Relaxed surfaces of TiCCrV (P4/nmm)

Miller indices refer to the conventional cell with roughly a = 3.0 Å, c = 10.3 Å. A slab's termination, or an adsorbate's site, needn't be the most stable one. Unless it was free, the lattice is the bulk crystal's, which may come from another functional.

A (001) slab (4 C, 4 Cr, 4 Ti and 4 V atoms), relaxed in r2SCAN:
16
Lattice="3.0378 0 0 0 3.0378 0 0 0 33.1629" pbc="T T F"
C 0.759 0.759 7.325
Ti 2.278 2.278 7.413
Cr 0.759 0.759 9.362
V 2.278 2.278 10.671
V 0.759 0.759 12.225
Cr 2.278 2.278 13.527
Ti 0.759 0.759 15.547
C 2.278 2.278 15.497
Ti 2.278 2.278 17.616
C 0.759 0.759 17.666
Cr 0.759 0.759 19.636
V 2.278 2.278 20.938
V 0.759 0.759 22.492
Cr 2.278 2.278 23.8
Ti 0.759 0.759 25.75
C 2.278 2.278 25.838

A (110) slab (20 C, 20 Cr, 20 Ti and 20 V atoms), relaxed in r2SCAN:
80
Lattice="4.296 0 0 0 20.5317 0 0 0 23.2921" pbc="T T F"
C 2.148 1.042 7.278
C 0 9.224 7.278
C 2.148 11.308 7.278
C 0 19.49 7.278
Ti 0 0.999 7.41
Cr 2.148 2.99 7.443
Cr 0 7.276 7.443
Ti 2.148 9.267 7.41
Ti 0 11.265 7.41
Cr 2.148 13.256 7.443
Cr 0 17.542 7.443
Ti 2.148 19.533 7.41
V 0 4.407 7.486
V 2.148 5.859 7.486
V 0 14.672 7.486
V 2.148 16.125 7.486
Ti 2.148 1.026 9.523
C 0 1.076 9.483
Cr 0 3.058 9.496
V 2.148 4.383 9.519
V 0 5.883 9.519
Cr 2.148 7.208 9.496
Ti 0 9.24 9.523
C 2.148 9.19 9.483
C 0 11.342 9.483
Ti 2.148 11.292 9.523
Cr 0 13.324 9.496
V 2.148 14.649 9.519
V 0 16.149 9.519
Cr 2.148 17.474 9.496
Ti 0 19.505 9.523
C 2.148 19.456 9.483
Ti 0 1.039 11.646
C 2.148 1.071 11.646
Cr 2.148 3.043 11.646
V 0 4.354 11.646
V 2.148 5.912 11.646
Cr 0 7.223 11.646
C 0 9.195 11.646
Ti 2.148 9.227 11.646
Ti 0 11.305 11.646
C 2.148 11.336 11.646
Cr 2.148 13.309 11.646
V 0 14.62 11.646
V 2.148 16.178 11.646
Cr 0 17.489 11.646
C 0 19.461 11.646
Ti 2.148 19.493 11.646
Ti 2.148 1.026 13.769
C 0 1.076 13.809
Cr 0 3.058 13.796
V 2.148 4.383 13.773
V 0 5.883 13.773
Cr 2.148 7.208 13.796
Ti 0 9.24 13.769
C 2.148 9.19 13.809
C 0 11.342 13.809
Ti 2.148 11.292 13.769
Cr 0 13.324 13.796
V 2.148 14.649 13.773
V 0 16.149 13.773
Cr 2.148 17.474 13.796
Ti 0 19.505 13.769
C 2.148 19.456 13.809
Cr 2.148 2.99 15.85
V 0 4.407 15.806
V 2.148 5.859 15.806
Cr 0 7.276 15.85
Cr 2.148 13.256 15.85
V 0 14.672 15.806
V 2.148 16.125 15.806
Cr 0 17.542 15.85
Ti 0 0.999 15.882
Ti 2.148 9.267 15.882
Ti 0 11.265 15.882
Ti 2.148 19.533 15.882
C 2.148 1.042 16.014
C 0 9.224 16.014
C 2.148 11.308 16.014
C 0 19.49 16.014

A (111) slab (20 C, 20 Cr, 20 Ti and 20 V atoms), relaxed in r2SCAN with the first 28 atoms held:
80
Lattice="4.296 0 0 0 20.9764 0 0 0 24.9459" pbc="T T F"
C 0 0.402 10.885
Ti 2.148 0.353 10.875
Ti 0 10.841 10.875
C 2.148 10.89 10.885
Cr 0 2.33 11.288
Cr 2.148 12.818 11.288
V 2.148 3.604 11.555
V 0 14.092 11.555
V 0 5.125 11.873
V 2.148 15.613 11.873
Cr 2.148 6.399 12.14
Cr 0 16.887 12.14
C 2.148 8.327 12.543
C 0 18.815 12.543
Ti 0 8.376 12.554
Ti 2.148 18.864 12.554
Ti 2.148 10.401 12.977
C 0 10.45 12.988
Ti 0 20.889 12.977
C 2.148 20.938 12.988
Cr 2.148 1.89 13.391
Cr 0 12.378 13.391
V 0 3.164 13.657
V 2.148 13.652 13.657
V 2.148 4.685 13.976
V 0 15.173 13.976
Cr 0 5.959 14.242
Cr 2.148 16.447 14.242
V 2.148 4.37 7.645
V 0 14.858 7.645
V 0 5.909 7.863
V 2.148 16.397 7.863
Cr 2.148 7.304 8.041
Cr 0 17.792 8.041
C 2.148 9.259 8.269
C 0 19.747 8.269
Ti 0 9.279 8.423
Ti 2.148 19.767 8.423
C 2.148 0.84 8.71
C 0 11.329 8.71
Ti 0 0.769 8.818
Ti 2.148 11.257 8.818
Cr 2.148 2.692 9.29
Cr 0 13.18 9.29
V 0 4.02 9.469
V 2.148 14.508 9.469
V 2.148 5.488 9.787
V 0 15.976 9.787
Cr 0 6.827 10.035
Cr 2.148 17.315 10.035
C 0 8.783 10.427
C 2.148 19.271 10.427
Ti 2.148 8.822 10.478
Ti 0 19.311 10.478
Ti 2.148 7.946 14.639
Ti 0 18.434 14.639
C 0 7.901 14.673
C 2.148 18.389 14.673
Ti 0 9.974 15.062
C 2.148 10 15.111
C 0 20.488 15.111
Ti 2.148 20.462 15.062
Cr 0 1.474 15.482
Cr 2.148 11.962 15.482
V 2.148 2.779 15.65
V 0 13.267 15.65
V 0 4.149 16.034
V 2.148 14.638 16.034
Cr 2.148 5.581 16.296
Cr 0 16.069 16.296
Ti 0 7.567 16.713
Ti 2.148 18.055 16.713
C 2.148 7.489 16.84
C 0 17.978 16.84
Ti 2.148 9.488 17.109
Ti 0 19.976 17.109
C 0 9.57 17.276
C 2.148 20.058 17.276
Cr 2.148 1.045 17.551
Cr 0 11.533 17.551

A (112) slab (24 C, 24 Cr, 24 Ti and 24 V atoms, net moment 3.9 μB), relaxed in r2SCAN:
96
Lattice="4.296 0 0 0 22.2571 0 0 0 28.9474" pbc="T T F"
Cr 0 6.257 7.412
C 0 8.112 8.069
Ti 2.148 8.149 8.238
C 2.148 10.052 8.896
V 0 4.124 8.986
Ti 0 9.96 9.007
V 0 14.947 9.102
Cr 2.148 5.36 9.362
Cr 2.148 16.565 9.392
Cr 2.148 11.834 9.769
C 2.148 18.449 10.018
Ti 0 7.249 10.148
C 2.148 7.229 10.089
Ti 0 18.448 10.179
V 0 12.998 10.448
V 0 1.75 10.453
V 2.148 14.452 10.802
V 2.148 3.29 10.894
C 0 9.192 10.929
Ti 2.148 20.302 10.94
C 0 20.381 10.856
Ti 2.148 9.161 10.957
Cr 0 4.539 11.323
Cr 0 15.705 11.27
Cr 0 11.003 11.728
Cr 0 22.087 11.775
C 0 17.557 12.037
C 0 6.379 12.077
Ti 2.148 6.419 12.109
Ti 2.148 17.59 12.095
V 2.148 1.096 12.17
V 2.148 12.234 12.235
V 0 2.487 12.775
V 0 13.687 12.796
Ti 0 8.32 12.913
C 2.148 8.368 12.918
Ti 0 19.481 12.901
C 2.148 19.537 12.877
Cr 2.148 3.733 13.3
Cr 2.148 14.903 13.286
Cr 2.148 10.185 13.697
Cr 2.148 21.35 13.658
C 2.148 16.727 14.033
C 2.148 5.549 14.073
Ti 0 5.594 14.087
Ti 0 16.761 14.059
V 0 0.278 14.182
V 0 11.405 14.18
V 2.148 1.729 14.766
V 2.148 12.859 14.768
C 0 7.537 14.914
Ti 2.148 7.503 14.889
C 0 18.715 14.875
Ti 2.148 18.67 14.86
Cr 0 2.914 15.29
Cr 0 14.079 15.25
Cr 0 20.531 15.648
Cr 0 9.361 15.661
Ti 2.148 4.783 16.047
C 0 15.896 16.029
Ti 2.148 15.945 16.034
C 0 4.727 16.071
V 2.148 10.577 16.151
V 2.148 21.777 16.172
V 0 12.03 16.712
V 0 0.911 16.777
Ti 0 17.845 16.838
Ti 0 6.674 16.852
C 2.148 6.707 16.911
C 2.148 17.885 16.871
Cr 2.148 2.177 17.172
Cr 2.148 13.261 17.22
Cr 2.148 19.725 17.625
Cr 2.148 8.559 17.677
Ti 0 3.962 18.008
Ti 0 15.103 17.99
C 2.148 15.072 18.018
C 2.148 3.883 18.092
V 0 9.812 18.146
V 0 20.974 18.054
V 2.148 0.257 18.494
V 2.148 11.266 18.5
Ti 2.148 5.816 18.769
Ti 2.148 17.015 18.8
C 0 5.815 18.93
C 0 17.036 18.858
Cr 0 12.43 19.179
Cr 0 7.699 19.555
Cr 0 18.904 19.585
V 2.148 9.317 19.845
Ti 2.148 14.304 19.94
V 2.148 20.14 19.962
C 0 14.213 20.051
Ti 0 16.115 20.709
C 2.148 16.152 20.879
Cr 2.148 18.007 21.536
